Relaxed structures from a DFT study of the gas-phase protolysis TaF5 + HCl → TaClF4 + HF

They can include metastable forms and fragments. Learned potentials proposed many of the starting structures.

The reactants' complex (1 Cl, 5 F, 1 H and 1 Ta atoms, singlet), relaxed in ωB97X-D3(BJ):
8
pbc="F F F"
Ta 0.586 0.106 -0.314
F 2.318 0.009 -0.928
F -0.101 1.616 -1.186
F -0.221 -0.966 -1.631
F 0.9 1.177 1.198
F 0.461 -1.371 0.854
Cl -2.032 0.234 0.628
H -1.911 -0.805 1.378
